Relaxed structures: amorphous Si60Ca32Y8 oxynitride with 47% N

A learned potential made each cell by melting and quenching, and DFT then relaxed it at 0 K.

A cell of the glass, with its volume free (Ca13N26O30Si25Y4), relaxed in r2SCAN+rVV10:
98
Lattice="10.8171 0 0 0 10.8171 0 0 0 10.8171" pbc="T T T"
N 0.687 1.811 0.088
Si 7.11 3.277 0.064
N 8.686 3.883 0.063
Si 5.558 8.746 0.059
N 9.473 7.624 0.234
N 6.542 10.085 0.524
Ca 8.456 0.416 1.046
Ca 2.67 8.8 0.954
O 2.319 3.599 1.289
O 0.759 6.299 1.462
N 5.032 7.967 1.456
Ca 10.401 4.168 1.607
Si 0.689 0.981 1.687
O 6.764 3.065 1.676
Si 10.21 7.205 1.664
N 2.225 0.213 1.865
O 6.161 5.635 1.852
Y 3.903 2.01 2.151
N 10.262 10.759 2.177
O 9.029 6.149 2.364
O 0.322 2.267 2.749
Si 6.254 4.215 2.696
Si 5.468 6.914 2.677
Ca 2.491 5.251 2.806
O 10.66 8.181 2.882
Ca 5.87 9.68 2.877
O 5.598 1.003 3.164
O 4.775 3.823 3.209
Si 10.512 9.721 3.421
O 3.411 9.249 3.485
Si 2.427 10.609 3.547
N 4.17 6.611 3.716
Si 8.162 6.268 3.79
N 6.845 7.425 3.791
N 7.336 4.711 3.94
O 7.758 2.116 4.122
N 3.027 1.158 4.222
O 9.767 3.768 4.219
O 1.08 9.999 4.246
Si 0.335 2.915 4.298
N 1.78 3.77 4.417
Si 6.487 1.146 4.512
O 7.284 10.505 4.489
Si 3.642 7.98 4.59
O 9.539 9.447 4.717
Si 8.24 3.508 4.758
O 9.161 6.489 5.022
Si 2.407 2.337 5.215
Ca 4.696 4.666 5.407
O 5.02 8.612 5.365
Si 6.462 7.78 5.537
N 2.398 7.714 5.636
N 0.567 1.955 5.738
Si 8.336 10.017 5.692
Ca 0.084 7.867 5.904
N 5.912 1.461 6.021
N 3.426 2.839 6.399
O 8.081 3.604 6.353
O 6.136 6.412 6.41
N 7.527 8.727 6.475
N 8.978 0.45 6.67
Si 4.507 1.697 6.946
Ca 8.26 5.787 6.915
Si 10.469 1.233 6.999
O 3.473 5.468 7.035
Si 2.643 6.883 7.082
O 1.124 6.395 7.535
O 3.791 0.395 7.581
Ca 1.786 4.045 7.564
Ca 4.881 9.367 7.701
Y 7.478 1.852 7.756
N 0.631 0.48 8.248
O 5.288 2.525 8.208
O 3.483 7.659 8.236
O 10.275 8.621 8.151
N 9.824 2.536 8.513
Ca 4.981 6.005 8.639
O 6.404 10.801 8.755
N 9.138 5.614 8.926
Ca 8.096 9.178 8.909
Si 0.065 9.813 9.087
N 2.981 3.259 9.476
Si 9.718 4.098 9.472
Ca 2.782 0.376 9.552
Si 10.504 1.301 9.556
Y 0.211 6.795 9.553
Si 4.631 2.933 9.703
O 6.339 7.707 9.79
N 9.635 10.698 9.93
N 0.516 4.419 10.026
O 1.27 9.166 9.98
N 5.856 4.136 10.111
O 4.239 9.415 10.169
Si 6.03 0.515 10.28
O 7.282 1.722 10.293
Si 1.725 3.344 10.595
N 4.69 1.491 10.686
Y 7.838 6.197 10.768

A cell of the glass, with its volume free (Ca14N27O30Si26Y3), relaxed in r2SCAN+rVV10:
100
Lattice="10.9097 0 0 0 10.9097 0 0 0 10.9097" pbc="T T T"
N 0.203 0.016 0.097
Si 9.05 4.119 0.134
Ca 7.466 9.196 0.467
O 2.518 2.336 0.684
Ca 4.929 0.41 0.759
N 2.758 10.153 0.956
O 8.045 3.283 1.143
Y 0.842 3.833 1.124
N 9.865 5.28 1.121
Ca 3.844 7.967 1.072
N 8.974 0.349 1.27
O 5.222 5.583 1.346
N 9.691 8.596 1.301
Si 10.346 10.151 1.484
Si 3.103 2.42 2.21
O 6.456 10.626 2.226
O 4.661 2.064 2.349
O 7.143 8.012 2.38
N 10.495 2.429 2.48
Si 4.141 5.197 2.469
Si 2.284 10.552 2.543
Si 8.824 2.905 2.63
N 2.739 4.057 2.6
Si 7.938 0.263 2.665
N 3.066 6.543 2.702
Si 9.767 5.553 2.848
Si 8.75 8.305 2.755
N 0.512 10.431 2.829
N 2.174 1.336 3.151
O 0.486 5.297 3.236
Ca 6.892 5.964 3.269
Si 0.409 1.244 3.372
N 7.91 1.731 3.479
N 8.726 4.377 3.5
Si 2.069 5.465 3.517
O 3.243 9.69 3.535
O 8.595 9.84 3.478
N 9.28 6.986 3.623
N 4.996 4.658 3.862
Ca 5.7 9.14 4.107
Y 5.914 2.593 4.17
N 0.115 1.348 5.028
Ca 1.566 9.469 5.129
N 2.556 5.339 5.196
Si 4.378 5.535 5.206
N 5.269 6.984 5.204
O 4.371 1.599 5.34
Ca 2.337 2.649 5.375
Ca 9.393 3.326 5.467
O 0.852 7.484 5.856
O 7.103 3.49 5.964
Ca 9.444 7.02 5.993
N 7.422 8.41 6.04
O 6.037 10.691 6.184
Si 10.409 0.704 6.446
O 0.08 4.98 6.401
Si 1.389 6.017 6.364
Si 4.599 0.537 6.546
O 4.836 4.703 6.559
Si 6.199 7.337 6.588
Si 7.38 9.87 6.836
N 3.259 10.436 6.813
N 8.834 10.776 6.874
Si 6.397 4.469 7.02
N 0.575 10.508 7.206
N 7.229 5.96 7.334
N 9.903 2.093 7.396
Si 2.01 0.358 7.65
O 1.966 2.008 7.569
O 4.771 1.508 7.882
N 2.111 6.271 7.859
N 5.172 7.898 7.857
Si 8.736 1.136 8.079
O 7.248 1.586 8.263
Y 3.026 8.306 8.263
Ca 0.199 3.726 8.4
O 6.149 3.802 8.507
O 7.12 9.664 8.486
O 9.51 7.133 8.563
Ca 10.105 9.416 8.704
Si 5.921 2.213 8.804
Si 8.085 6.373 8.876
Si 6.09 8.489 9.131
O 2.404 0.106 9.287
O 3.562 4.409 9.381
Si 2.547 5.642 9.36
O 9.086 0.474 9.539
Ca 3.201 2.313 9.528
O 8.464 4.927 9.696
N 7.072 7.292 9.861
O 1.274 8.79 9.856
Ca 5.441 5.398 10.093
O 3.357 6.892 10.078
O 1.183 5.163 10.168
O 5.398 2.042 10.281
O 5.314 9.243 10.381
N 10.126 2.843 10.506
Si 1.681 10.235 10.566
Ca 10.764 7.008 10.703
Si 9.826 1.183 10.864

A cell of the glass, with its volume free (Ca13N26O30Si25Y4), relaxed in r2SCAN+rVV10:
98
Lattice="10.8432 0 0 0 10.8432 0 0 0 10.8432" pbc="T T T"
Ca 7.213 2.51 0.123
N 0.82 3.6 0.087
Si 9.988 3.542 0.247
O 3.786 4.857 0.179
N 2.33 9.179 0.286
N 10.482 8.902 0.536
O 9.474 2.012 0.617
Ca 6.759 9.152 0.592
O 2.566 1.388 0.661
Ca 5.234 6.332 0.776
Y 1.971 5.494 0.862
Si 3.912 0.556 1.028
N 9.227 4.755 1.062
O 5.075 1.694 1.407
O 8.553 10.211 1.5
N 8.437 7.404 1.659
Si 9.408 8.84 1.848
O 3.413 7.248 1.866
Si 2.851 8.744 1.863
Si 9.448 6.065 1.966
O 0.232 6.625 2.16
N 3.747 10.22 2.341
O 7.359 2.433 2.442
Ca 9.292 1.038 2.83
Si 5.853 2.034 2.804
O 5.981 5.622 2.774
O 6.174 8.951 2.905
O 1.731 8.697 3.128
Si 0.394 7.776 3.409
N 9.902 8.781 3.513
Si 5.05 9.964 3.495
O 9.242 5.67 3.618
O 0.539 1.172 3.838
Y 7.401 7.256 3.829
N 5.688 0.698 3.895
N 5.171 3.215 3.898
Si 5.231 5.003 4.092
N 0.56 3.866 4.214
Ca 7.878 3.829 4.282
O 3.749 5.494 4.516
Ca 2.129 10.685 4.453
Si 10.622 5.259 4.569
O 0.624 6.705 4.658
O 4.373 9.299 4.836
Si 0.079 2.335 4.891
N 9.199 2.028 5.035
Si 5.158 1.938 5.076
N 6.408 5.491 5.218
O 3.742 1.287 5.58
Ca 2.558 3.951 5.605
Ca 3.724 7.306 5.83
O 9.81 5.02 5.962
N 8.105 7.361 6.077
N 6.481 2.185 6.173
Si 8.186 1.62 6.34
O 1.003 2.256 6.309
Ca 9.749 9.132 6.468
O 1.237 10.016 6.489
Ca 5.556 10.354 6.498
Si 6.783 6.28 6.664
N 8.079 0.006 6.867
Si 9.18 6.259 6.868
O 4.302 3.425 7.041
N 5.443 6.929 7.449
O 2.069 7.657 7.435
O 8.71 2.695 7.513
Y 2.766 1.243 7.667
Si 5.605 2.635 7.68
O 1.724 5.13 7.705
N 7.941 5.433 7.725
N 10.363 6.943 7.765
Si 1.795 9.25 7.798
Ca 0.195 3.387 8.121
N 5.007 1.152 8.221
Si 1.075 6.541 8.245
Si 7.971 3.891 8.415
N 3.17 9.943 8.416
Si 7.748 10.239 8.419
N 6.18 9.476 8.53
Ca 3.896 4.839 8.839
N 6.426 3.479 8.896
Si 5.733 7.796 8.891
O 8.957 9.296 8.888
O 0.678 9.278 9.013
O 2.669 2.794 9.175
Si 5.71 0.162 9.353
O 0.696 1.281 9.507
O 9.199 3.839 9.562
N 7.38 0.481 9.766
Ca 9.081 7.008 9.849
O 6.893 7.271 9.948
N 4.392 7.797 9.902
Si 3.618 9.26 9.938
N 1.134 6.788 9.964
Y 9.846 0.01 10.326
Si 1.709 2.269 10.381
Si 0.935 8.429 10.445
N 4.686 10.511 10.64

A cell of the glass, with its volume free (Ca14N27O30Si26Y3), relaxed in r2SCAN+rVV10:
100
Lattice="10.9678 0 0 0 10.9678 0 0 0 10.9678" pbc="T T T"
N 2.665 9.794 0.332
N 10.056 6.21 0.371
O 3.661 6.946 0.375
Ca 6.81 8.671 0.383
Si 0.995 10.008 0.537
O 4.813 3.882 0.676
O 4.577 0.718 0.799
Si 9.958 7.779 1.102
Si 6.215 0.637 1.207
O 6.451 6.547 1.292
N 0.536 8.477 1.302
N 0.672 0.311 1.542
N 9.31 1.884 1.54
N 8.075 4.254 1.5
O 2.102 5.118 1.923
N 6.583 10.247 2.075
N 6.331 2.124 2.167
Si 8.026 2.737 2.22
Si 5.15 3.456 2.189
Si 10.835 1.58 2.283
O 0.87 2.953 2.341
Si 7.206 5.469 2.252
O 8.901 8.26 2.31
Ca 4.202 6.683 2.565
Ca 10.241 4.926 2.701
Ca 9.012 10.588 2.762
Si 2.096 3.856 2.948
Si 1.089 8.018 2.9
O 5.923 4.681 3.024
O 2.662 8.238 3.034
Ca 2.28 10.704 3.244
N 3.776 3.374 3.281
O 0.204 6.758 3.259
N 8.199 6.013 3.564
Si 6.208 9.8 3.64
Si 8.147 7.682 3.697
N 10.485 1.136 3.889
O 8.179 2.766 3.937
N 6.548 8.174 3.861
O 0.526 9.244 3.947
O 4.623 10.152 4.121
O 7.206 10.724 4.583
N 1.897 4.149 4.706
Ca 6.154 1.724 4.844
Si 9.597 2.165 4.845
Si 3.61 4.368 4.813
O 3.987 5.925 4.783
O 9.107 8.513 4.829
N 10.175 3.767 5.179
Si 10.671 8.91 5.293
O 2.533 0.186 5.448
Y 8.106 4.744 5.434
Si 3.913 10.364 5.641
Ca 5.388 7.476 5.691
Si 0.682 4.017 5.966
O 4.397 3.68 6.102
O 0.305 7.637 6.124
N 8.953 1.434 6.235
O 4.908 0.453 6.372
O 10.478 10.057 6.364
O 3.847 8.969 6.492
Y 8.23 10.068 6.539
N 6.891 3.14 6.603
O 8.884 6.364 6.791
N 6.314 5.728 6.869
Ca 3.272 1.817 7.21
Si 5.697 4.193 7.163
N 0.493 5.378 7.172
Si 10.43 6.73 7.236
N 1.245 2.981 7.29
N 6.941 8.381 7.341
Si 7.916 2.084 7.396
Ca 2.431 7.112 7.365
Ca 10.733 0.974 7.726
Si 7.38 6.807 7.718
O 6.984 0.715 7.946
Ca 5.401 9.966 8.125
Si 1.221 4.318 8.383
O 5.152 3.918 8.645
N 10.236 7.607 8.7
O 2.55 5.17 8.842
N 9.05 10.443 8.753
N 8.663 2.244 8.932
O 3.822 0.685 9.277
N 7.731 6.283 9.334
Si 8.02 0.687 9.381
O 2.309 7.8 9.432
Si 9.949 9.233 9.447
O 0.443 4.204 9.805
Si 9.165 6.894 9.966
O 0.337 9.99 9.984
Ca 5.308 2.295 10.057
N 4.799 9.205 10.186
Ca 5.454 5.615 10.304
Si 3.358 8.351 10.543
Ca 9.367 3.671 10.588
Si 3.947 10.676 10.6
N 6.97 0.588 10.669
Y 1.569 5.945 10.824
N 9.091 8.509 10.755
